Relaxed surfaces of PbBiTe2I (P21/m)

Miller indices refer to the conventional cell with roughly a = 7.6 Å, b = 4.4 Å, c = 10.5 Å, beta = 104.0°. A slab's termination, or an adsorbate's site, needn't be the most stable one. Unless it was free, the lattice is the bulk crystal's, which may come from another functional.

A (001) slab (2 Bi, 2 I, 2 Pb and 4 Te atoms), relaxed in r2SCAN+rVV10:
10
Lattice="4.4118 0 0 0 7.6482 0 0 0 22.626" pbc="T T F"
Te 3.309 0.579 7.248
Te 1.103 4.472 7.278
Bi 1.103 6.952 8.821
Pb 3.309 3.194 9.011
I 3.309 5.811 11.218
I 1.103 1.837 11.408
Pb 1.103 4.455 13.615
Bi 3.309 0.696 13.805
Te 3.309 3.176 15.348
Te 1.103 7.069 15.378

A (102) slab (6 Bi, 6 I, 6 Pb and 12 Te atoms), relaxed in r2SCAN+rVV10:
30
Lattice="4.4118 0 0 0 20.982 0 0 0 28.7008" pbc="T T F"
Te 1.103 20.446 7.35
Pb 3.309 18.441 8.24
Te 3.309 2.791 9.217
I 1.103 15.999 9.29
Bi 1.103 0.889 9.877
Bi 3.309 13.57 10.823
I 3.309 19.484 11.127
Te 1.103 6.01 11.297
Te 1.103 11.704 11.374
Pb 3.309 4.017 12.132
Pb 1.103 16.929 12.543
Te 3.309 9.249 13.209
I 1.103 1.487 13.323
Te 3.309 15.006 13.385
Bi 1.103 7.35 13.875
Bi 3.309 20.12 14.826
Te 1.103 12.463 15.316
I 3.309 5 15.378
Te 1.103 18.22 15.492
Pb 3.309 10.541 16.157
Pb 1.103 2.471 16.569
Te 3.309 15.765 17.327
Te 3.309 0.477 17.404
I 1.103 7.985 17.574
Bi 1.103 13.9 17.878
Bi 3.309 5.599 18.824
I 3.309 11.471 19.411
Te 1.103 3.697 19.483
Pb 1.103 9.028 20.461
Te 3.309 7.024 21.351
